Relaxed structures from a DFT study of Rh(C2H4)2(acac) adsorbed on Rh(111) precovered with 23.5 B per nm²

They can include metastable forms and reference structures, such as a clean host or a free molecule. Learned potentials proposed many of the starting structures, and made any amorphous part.

A slab (B37C9H15O2Rh101), relaxed in rev-vdW-DF2 with the first 50 atoms held:
164
Lattice="13.4753 0 0 -6.7377 11.67 0 0 0 27.5" pbc="T T F"
Rh 0 1.556 6
Rh 2.695 1.556 6
Rh 5.39 1.556 6
Rh 8.085 1.556 6
Rh 10.78 1.556 6
Rh -1.347 3.89 6
Rh 1.348 3.89 6
Rh 4.043 3.89 6
Rh 6.738 3.89 6
Rh 9.433 3.89 6
Rh -2.695 6.224 6
Rh 0 6.224 6
Rh 2.695 6.224 6
Rh 5.39 6.224 6
Rh 8.085 6.224 6
Rh -4.043 8.558 6
Rh -1.347 8.558 6
Rh 1.348 8.558 6
Rh 4.043 8.558 6
Rh 6.738 8.558 6
Rh -5.39 10.892 6
Rh -2.695 10.892 6
Rh 0 10.892 6
Rh 2.695 10.892 6
Rh 5.39 10.892 6
Rh 1.348 0.778 8.2
Rh 4.043 0.778 8.2
Rh 6.738 0.778 8.2
Rh 9.433 0.778 8.2
Rh 12.128 0.778 8.2
Rh 0 3.112 8.2
Rh 2.695 3.112 8.2
Rh 5.39 3.112 8.2
Rh 8.085 3.112 8.2
Rh 10.78 3.112 8.2
Rh -1.347 5.446 8.2
Rh 1.348 5.446 8.2
Rh 4.043 5.446 8.2
Rh 6.738 5.446 8.2
Rh 9.433 5.446 8.2
Rh -2.695 7.78 8.2
Rh 0 7.78 8.2
Rh 2.695 7.78 8.2
Rh 5.39 7.78 8.2
Rh 8.085 7.78 8.2
Rh -4.043 10.114 8.2
Rh -1.347 10.114 8.2
Rh 1.348 10.114 8.2
Rh 4.043 10.114 8.2
Rh 6.738 10.114 8.2
Rh 4.012 2.337 10.332
Rh 2.68 4.669 10.341
Rh -5.386 9.328 10.335
Rh 6.725 11.636 10.34
Rh 2.687 0.003 10.449
Rh 5.368 0.01 10.366
Rh 8.075 0.003 10.391
Rh 10.773 0.001 10.397
Rh -1.345 2.333 10.367
Rh 1.34 2.331 10.377
Rh 9.422 2.329 10.362
Rh 6.747 2.352 10.363
Rh -2.696 4.675 10.359
Rh -0.003 4.666 10.386
Rh 5.391 4.676 10.364
Rh 8.085 4.673 10.363
Rh -4.029 7.001 10.362
Rh -1.357 7.01 10.373
Rh 1.339 7.006 10.377
Rh 4.049 6.991 10.377
Rh 6.731 6.996 10.36
Rh 2.688 9.341 10.363
Rh 5.382 9.331 10.352
Rh -2.673 9.352 10.405
Rh -0.003 9.358 10.355
Rh -0.013 1.46 12.512
Rh 5.34 1.672 12.486
Rh 9.436 3.842 12.549
Rh 4.025 3.922 12.481
Rh 8.1 6.251 12.547
Rh -4.02 8.508 12.549
Rh 8.078 1.625 12.625
Rh 10.767 1.569 12.638
Rh 0.032 6.177 12.575
Rh 2.707 6.237 12.617
Rh 3.991 8.509 12.577
Rh 6.701 8.521 12.616
Rh 1.378 8.561 12.598
Rh -5.453 10.805 12.603
Rh -1.336 8.554 12.725
Rh 5.377 10.826 12.71
Rh -0.132 11.019 12.673
Rh -1.372 3.844 12.759
Rh 1.333 3.802 12.828
Rh 6.791 3.964 12.754
Rh -2.709 6.248 12.793
Rh 5.341 6.21 12.834
Rh 2.669 10.953 12.821
Rh 2.684 1.464 12.933
Rh -2.785 10.848 13.048
B -0.144 2.907 14.017
B 0.024 9.468 14
B 2.801 4.705 14.104
B 5.122 0.458 14.177
B 10.603 4.552 14.157
B 1.351 5.574 14.186
B 8.201 8.958 14.188
B 6.927 0.737 14.308
B 11.882 0.651 14.327
B 5.727 3.103 14.334
B 9.002 4.954 14.282
B -1.375 5.296 14.324
B 2.925 9.391 14.27
B 1.385 0.438 14.426
B 4.315 2.109 14.391
B 7.361 7.482 14.393
B 5.566 7.843 14.356
B -2.61 8.125 14.441
B 4.709 9.221 14.429
B 1.147 10.705 14.383
B 8.586 0.627 14.49
B 10.195 0.684 14.504
B 5.711 4.844 14.546
B 7.555 5.653 14.496
B -1.384 7.075 14.489
B 0.263 7.815 14.503
B -3.569 9.397 14.539
B -4.589 10.671 14.539
B 4.192 10.781 14.451
B -0.112 1.322 14.729
B 1.31 2.193 14.693
B 2.762 2.936 14.664
B 4.177 3.886 14.676
B -0.027 6.186 14.853
B 1.39 9.026 14.855
B 6.174 6.428 15.119
B 5.767 1.626 15.298
H 3.542 6.625 15.563
C 3.65 6.268 16.588
Rh 5.594 5.375 16.905
H 2.935 5.506 16.909
H 3.429 0.614 16.953
C 5.896 1.796 16.958
O 7.143 3.873 16.97
H 8.479 0.972 17.075
C 7.11 2.64 17.141
H 4.795 7.978 17.215
H 9.247 2.584 17.294
H 8.101 6.228 17.273
H 6.066 0.78 17.35
C 8.382 1.96 17.546
C 4.606 2.334 17.497
C 4.349 7.029 17.522
O 4.378 3.538 17.684
H 7.003 7.658 17.651
C 3.544 1.313 17.799
C 7.191 6.589 17.761
H 2.589 1.81 18.002
H 8.35 1.807 18.64
H 4.141 6.913 18.587
H 3.846 0.715 18.674
C 6.624 5.858 18.817
H 7.091 4.931 19.153
H 5.965 6.339 19.539

A slab (B37C9H15O2Rh101), relaxed in rev-vdW-DF2 with the first 50 atoms held:
164
Lattice="13.4753 0 0 -6.7377 11.67 0 0 0 27.5" pbc="T T F"
Rh 0 1.556 6
Rh 2.695 1.556 6
Rh 5.39 1.556 6
Rh 8.085 1.556 6
Rh 10.78 1.556 6
Rh -1.347 3.89 6
Rh 1.348 3.89 6
Rh 4.043 3.89 6
Rh 6.738 3.89 6
Rh 9.433 3.89 6
Rh -2.695 6.224 6
Rh 0 6.224 6
Rh 2.695 6.224 6
Rh 5.39 6.224 6
Rh 8.085 6.224 6
Rh -4.043 8.558 6
Rh -1.347 8.558 6
Rh 1.348 8.558 6
Rh 4.043 8.558 6
Rh 6.738 8.558 6
Rh -5.39 10.892 6
Rh -2.695 10.892 6
Rh 0 10.892 6
Rh 2.695 10.892 6
Rh 5.39 10.892 6
Rh 1.348 0.778 8.2
Rh 4.043 0.778 8.2
Rh 6.738 0.778 8.2
Rh 9.433 0.778 8.2
Rh 12.128 0.778 8.2
Rh 0 3.112 8.2
Rh 2.695 3.112 8.2
Rh 5.39 3.112 8.2
Rh 8.085 3.112 8.2
Rh 10.78 3.112 8.2
Rh -1.347 5.446 8.2
Rh 1.348 5.446 8.2
Rh 4.043 5.446 8.2
Rh 6.738 5.446 8.2
Rh 9.433 5.446 8.2
Rh -2.695 7.78 8.2
Rh 0 7.78 8.2
Rh 2.695 7.78 8.2
Rh 5.39 7.78 8.2
Rh 8.085 7.78 8.2
Rh -4.043 10.114 8.2
Rh -1.347 10.114 8.2
Rh 1.348 10.114 8.2
Rh 4.043 10.114 8.2
Rh 6.738 10.114 8.2
Rh -5.383 9.339 10.336
Rh 0.001 9.339 10.333
Rh 5.388 9.334 10.344
Rh 2.697 9.35 10.344
Rh 6.731 11.645 10.343
Rh 2.695 0.009 10.43
Rh 5.383 0.004 10.362
Rh 8.089 0.005 10.365
Rh 10.779 0.01 10.402
Rh 1.346 2.335 10.382
Rh 4.033 2.34 10.36
Rh 6.761 2.345 10.359
Rh 9.439 2.34 10.386
Rh 12.125 2.334 10.381
Rh -0.003 4.66 10.386
Rh 2.688 4.66 10.363
Rh 5.388 4.665 10.374
Rh 8.079 4.673 10.376
Rh 10.773 4.671 10.366
Rh -1.357 7.006 10.37
Rh 1.339 6.995 10.351
Rh 4.046 6.996 10.359
Rh 6.725 7.001 10.36
Rh 9.432 6.992 10.382
Rh -2.675 9.344 10.392
Rh -0.009 1.488 12.523
Rh 5.401 1.567 12.509
Rh 4.044 3.91 12.546
Rh 3.981 8.54 12.535
Rh 8.095 1.618 12.643
Rh 9.393 3.874 12.606
Rh 0.036 6.185 12.575
Rh 8.053 6.219 12.592
Rh 2.722 6.253 12.595
Rh -4.046 8.536 12.551
Rh 1.384 8.535 12.584
Rh 6.71 8.543 12.595
Rh -5.46 10.842 12.634
Rh -0.039 10.961 12.564
Rh 10.755 1.601 12.732
Rh -1.346 3.858 12.731
Rh 6.734 3.902 12.685
Rh -1.336 8.565 12.725
Rh 5.385 10.862 12.673
Rh 5.355 6.237 12.751
Rh -2.72 6.269 12.783
Rh 2.692 10.976 12.804
Rh 1.368 3.85 12.893
Rh -2.759 10.823 12.885
Rh 2.709 1.521 12.963
B -0.145 2.932 14.02
B 0.019 9.498 14.001
B 4.326 0.664 14.117
B 10.668 4.548 14.087
B -5.284 9.16 14.14
B 6.988 0.683 14.237
B 2.829 4.88 14.211
B 9.2 5.334 14.224
B 1.366 5.678 14.237
B 2.776 9.365 14.166
B 11.948 0.651 14.308
B -1.331 5.324 14.285
B 0.219 7.856 14.33
B 5.532 7.91 14.316
B 1.138 10.735 14.332
B -2.631 8.148 14.436
B 4.228 10.796 14.416
B 1.425 0.513 14.456
B 8.655 0.59 14.513
B 4.21 2.33 14.468
B 5.687 3.23 14.488
B 5.812 4.888 14.453
B -1.423 7.094 14.498
B 4.538 9.187 14.461
B -3.555 9.445 14.494
B -4.489 10.785 14.534
B 7.319 7.772 14.557
B 10.304 0.703 14.72
B -0.08 1.354 14.747
B 1.305 2.272 14.735
B 2.678 3.144 14.732
B 4.154 4.023 14.749
B 6.275 6.463 14.737
B 5.676 1.544 14.764
B 7.951 6.202 14.762
B -0.036 6.263 14.857
B 1.293 9.161 15.122
H 9.19 3.037 15.354
C 9.304 2.864 16.422
H -1.459 9.271 16.571
H 7.252 2.236 16.669
H 3.327 7.321 16.705
Rh 9.416 0.74 16.771
C 1.291 9.146 16.803
H 10.136 3.393 16.893
H 0.925 8.161 17.123
O 3.331 10.398 17.128
C 8.202 2.443 17.167
C 2.719 9.313 17.161
C 0.349 10.228 17.232
H 11.936 0.31 17.41
H 11.715 2.129 17.391
O 0.673 11.416 17.361
C 3.48 8.069 17.503
C -1.077 9.817 17.453
H 4.549 8.284 17.608
H -1.703 10.697 17.638
C 11.294 1.159 17.66
H 8.147 2.598 18.246
H -1.143 9.117 18.302
H 3.08 7.633 18.433
C 10.327 1.04 18.691
H 9.969 1.937 19.201
H 10.257 0.119 19.275

A slab (B37C9H15O2Rh101), relaxed in rev-vdW-DF2 with the first 50 atoms held:
164
Lattice="13.4753 0 0 -6.7377 11.67 0 0 0 27.5" pbc="T T F"
Rh 0 1.556 6
Rh 2.695 1.556 6
Rh 5.39 1.556 6
Rh 8.085 1.556 6
Rh 10.78 1.556 6
Rh -1.347 3.89 6
Rh 1.348 3.89 6
Rh 4.043 3.89 6
Rh 6.738 3.89 6
Rh 9.433 3.89 6
Rh -2.695 6.224 6
Rh 0 6.224 6
Rh 2.695 6.224 6
Rh 5.39 6.224 6
Rh 8.085 6.224 6
Rh -4.043 8.558 6
Rh -1.347 8.558 6
Rh 1.348 8.558 6
Rh 4.043 8.558 6
Rh 6.738 8.558 6
Rh -5.39 10.892 6
Rh -2.695 10.892 6
Rh 0 10.892 6
Rh 2.695 10.892 6
Rh 5.39 10.892 6
Rh 1.348 0.778 8.2
Rh 4.043 0.778 8.2
Rh 6.738 0.778 8.2
Rh 9.433 0.778 8.2
Rh 12.128 0.778 8.2
Rh 0 3.112 8.2
Rh 2.695 3.112 8.2
Rh 5.39 3.112 8.2
Rh 8.085 3.112 8.2
Rh 10.78 3.112 8.2
Rh -1.347 5.446 8.2
Rh 1.348 5.446 8.2
Rh 4.043 5.446 8.2
Rh 6.738 5.446 8.2
Rh 9.433 5.446 8.2
Rh -2.695 7.78 8.2
Rh 0 7.78 8.2
Rh 2.695 7.78 8.2
Rh 5.39 7.78 8.2
Rh 8.085 7.78 8.2
Rh -4.043 10.114 8.2
Rh -1.347 10.114 8.2
Rh 1.348 10.114 8.2
Rh 4.043 10.114 8.2
Rh 6.738 10.114 8.2
Rh 4.002 2.334 10.325
Rh 2.676 4.672 10.342
Rh -5.37 9.329 10.332
Rh 5.385 9.332 10.338
Rh 6.732 11.638 10.349
Rh 2.695 -0.001 10.427
Rh 5.369 0.004 10.356
Rh 8.083 0.004 10.38
Rh 10.782 0.001 10.397
Rh -1.343 2.338 10.369
Rh 1.343 2.332 10.372
Rh 9.438 2.341 10.372
Rh 6.751 2.357 10.354
Rh -2.699 4.677 10.366
Rh -0.006 4.669 10.386
Rh 5.385 4.664 10.357
Rh 8.095 4.679 10.386
Rh -1.357 7.011 10.369
Rh 1.337 7.008 10.37
Rh 4.04 6.994 10.367
Rh 6.742 6.984 10.364
Rh 9.426 6.983 10.428
Rh -2.677 9.345 10.419
Rh 2.695 9.342 10.356
Rh 0 9.357 10.35
Rh 5.341 1.652 12.439
Rh -0.008 1.485 12.516
Rh 4.021 3.914 12.485
Rh 6.761 8.514 12.527
Rh 8.092 1.604 12.602
Rh 10.785 1.559 12.643
Rh 9.397 3.841 12.582
Rh 0.037 6.187 12.575
Rh 2.708 6.238 12.61
Rh -3.997 8.514 12.613
Rh 4.024 8.511 12.566
Rh 1.4 8.56 12.591
Rh -5.417 10.832 12.614
Rh -0.095 11.02 12.644
Rh 6.735 3.884 12.689
Rh 5.353 6.221 12.719
Rh -2.688 6.255 12.723
Rh -1.319 8.571 12.722
Rh 5.428 10.822 12.707
Rh 1.328 3.836 12.821
Rh -1.387 3.857 12.759
Rh 2.716 10.934 12.809
Rh 2.7 1.508 12.877
Rh 8.109 6.185 12.995
Rh -2.728 10.907 13.03
B -0.132 2.953 14.023
B 0.045 9.48 13.984
B 10.547 4.612 14.124
B 2.811 4.737 14.137
B 5.185 0.55 14.173
B 1.361 5.596 14.215
B 5.641 7.833 14.24
B -5.215 9.208 14.198
B 7.003 0.712 14.282
B 11.963 0.656 14.312
B -1.414 5.33 14.298
B 2.947 9.365 14.262
B 1.182 10.712 14.348
B 1.441 0.529 14.419
B 8.672 0.627 14.432
B 4.492 2.208 14.4
B 7.433 7.792 14.388
B 4.719 9.165 14.45
B 10.278 0.644 14.521
B 6.547 6.344 14.48
B -1.4 7.095 14.488
B 0.26 7.825 14.493
B -2.564 8.212 14.462
B -3.478 9.514 14.545
B 4.264 10.749 14.458
B -4.474 10.812 14.532
B 1.379 2.286 14.624
B 2.889 2.951 14.629
B 5.983 3.246 14.592
B 8.929 4.577 14.573
B 5.606 4.939 14.553
B -0.047 1.382 14.737
B 4.244 3.953 14.68
B 7.244 4.579 14.802
B -0.042 6.197 14.842
B 1.402 9.031 14.841
B 5.912 1.648 15.321
H 9.153 6.772 15.753
Rh 8.446 4.26 16.724
C 9.115 6.337 16.753
O 8.424 2.15 16.875
H 6.96 6.485 16.929
C 6.088 1.551 16.978
H 10.698 2.899 16.966
C 7.544 1.309 17.145
H -2.31 4.671 17.097
H 0.644 10.831 17.196
H 5.505 0.69 17.34
H -3.426 6.406 17.312
H 3.506 2.272 17.362
C 10.47 3.882 17.386
C 7.895 6.196 17.414
H 2.307 11.474 17.445
C 5.576 2.817 17.602
C 1.242 11.636 17.648
O 6.25 3.843 17.711
C 4.155 2.781 18.092
H 3.791 3.797 18.28
C 9.653 3.997 18.525
H 7.849 6.112 18.503
H 1.063 11.602 18.738
H 4.111 2.196 19.026
H 9.295 3.104 19.041
H 9.686 4.905 19.133

A slab (B37C9H15O2Rh101), relaxed in rev-vdW-DF2 with the first 50 atoms held:
164
Lattice="13.4753 0 0 -6.7377 11.67 0 0 0 27.5" pbc="T T F"
Rh 0 1.556 6
Rh 2.695 1.556 6
Rh 5.39 1.556 6
Rh 8.085 1.556 6
Rh 10.78 1.556 6
Rh -1.347 3.89 6
Rh 1.348 3.89 6
Rh 4.043 3.89 6
Rh 6.738 3.89 6
Rh 9.433 3.89 6
Rh -2.695 6.224 6
Rh 0 6.224 6
Rh 2.695 6.224 6
Rh 5.39 6.224 6
Rh 8.085 6.224 6
Rh -4.043 8.558 6
Rh -1.347 8.558 6
Rh 1.348 8.558 6
Rh 4.043 8.558 6
Rh 6.738 8.558 6
Rh -5.39 10.892 6
Rh -2.695 10.892 6
Rh 0 10.892 6
Rh 2.695 10.892 6
Rh 5.39 10.892 6
Rh 1.348 0.778 8.2
Rh 4.043 0.778 8.2
Rh 6.738 0.778 8.2
Rh 9.433 0.778 8.2
Rh 12.128 0.778 8.2
Rh 0 3.112 8.2
Rh 2.695 3.112 8.2
Rh 5.39 3.112 8.2
Rh 8.085 3.112 8.2
Rh 10.78 3.112 8.2
Rh -1.347 5.446 8.2
Rh 1.348 5.446 8.2
Rh 4.043 5.446 8.2
Rh 6.738 5.446 8.2
Rh 9.433 5.446 8.2
Rh -2.695 7.78 8.2
Rh 0 7.78 8.2
Rh 2.695 7.78 8.2
Rh 5.39 7.78 8.2
Rh 8.085 7.78 8.2
Rh -4.043 10.114 8.2
Rh -1.347 10.114 8.2
Rh 1.348 10.114 8.2
Rh 4.043 10.114 8.2
Rh 6.738 10.114 8.2
Rh 4.001 2.342 10.32
Rh 6.757 2.344 10.346
Rh 2.682 4.675 10.337
Rh 5.396 4.674 10.349
Rh -5.379 9.334 10.337
Rh 6.734 11.634 10.34
Rh 5.371 0.012 10.353
Rh 8.08 0.001 10.387
Rh 10.779 0.004 10.399
Rh -1.344 2.336 10.375
Rh 1.343 2.337 10.378
Rh 9.429 2.336 10.378
Rh -2.696 4.668 10.376
Rh -0.001 4.668 10.389
Rh 8.088 4.672 10.375
Rh -1.358 7.01 10.377
Rh 1.34 7.008 10.375
Rh 4.046 6.999 10.362
Rh 6.733 6.996 10.366
Rh 9.435 6.986 10.384
Rh 2.692 9.343 10.361
Rh 5.39 9.331 10.356
Rh -2.672 9.351 10.403
Rh -0.003 9.355 10.352
Rh 2.69 0.013 10.462
Rh 5.329 1.67 12.435
Rh -0.015 1.472 12.502
Rh 4.033 3.929 12.465
Rh -4.03 8.52 12.543
Rh 8.073 1.621 12.628
Rh 9.417 3.85 12.61
Rh 0.04 6.177 12.571
Rh 2.721 6.241 12.615
Rh 8.074 6.2 12.61
Rh 3.993 8.516 12.558
Rh 6.73 8.521 12.609
Rh 1.381 8.56 12.6
Rh -5.454 10.829 12.624
Rh 10.766 1.577 12.653
Rh 6.754 3.892 12.669
Rh -1.338 8.554 12.724
Rh 5.381 10.829 12.712
Rh -0.127 11.019 12.652
Rh -1.31 3.813 12.776
Rh 1.385 3.821 12.837
Rh -2.708 6.242 12.825
Rh 5.362 6.215 12.757
Rh 2.671 10.959 12.819
Rh -2.787 10.869 12.983
Rh 2.677 1.52 13.082
B 0.012 2.877 14.023
B 0.023 9.479 13.987
B 5.137 0.472 14.096
B 10.691 4.482 14.124
B 2.853 4.709 14.14
B 1.409 5.587 14.2
B 8.227 9.082 14.171
B 11.872 0.629 14.337
B 6.95 0.707 14.306
B 9.209 5.227 14.273
B -1.312 5.305 14.279
B 5.576 7.863 14.332
B 2.914 9.389 14.262
B 4.377 2.132 14.365
B 5.825 4.812 14.424
B -2.599 8.092 14.438
B 4.678 9.206 14.427
B 1.148 10.716 14.37
B 4.183 10.773 14.444
B 1.412 0.416 14.453
B 8.6 0.641 14.499
B 10.202 0.684 14.524
B 5.812 3.119 14.456
B -1.36 7.067 14.512
B 7.365 7.682 14.542
B 0.262 7.839 14.503
B -3.509 9.403 14.475
B -4.505 10.695 14.535
B 4.243 3.886 14.632
B -0.11 1.276 14.675
B 6.28 6.399 14.746
B 7.946 6.094 14.774
B 0.02 6.206 14.834
B 2.831 2.932 14.853
B 1.382 9.047 14.857
B 1.318 2.085 15.043
B 5.778 1.556 15.29
H 0.061 4.024 16.244
H -0.928 10.353 16.618
H 2.264 5.113 16.691
C 5.636 1.365 16.945
O 3.33 0.62 16.953
Rh 2.228 2.435 16.975
H 7.427 3.391 17.042
C 4.549 0.368 17.064
H -2.616 9.93 17.075
C 0.583 3.843 17.184
H 6.596 0.946 17.282
C -1.78 10.611 17.269
C 1.801 4.469 17.442
C 5.437 2.726 17.521
H 1.104 0.136 17.678
O 4.329 3.241 17.705
C 6.69 3.488 17.854
H -0.177 1.426 17.951
H -0.058 3.52 18.006
H 6.457 4.545 18.026
C 0.865 1.129 18.067
H -1.431 10.491 18.309
H 2.165 4.594 18.465
H 7.144 3.058 18.762
C 1.709 1.745 19.002
H 2.58 1.217 19.395
H 1.347 2.572 19.618
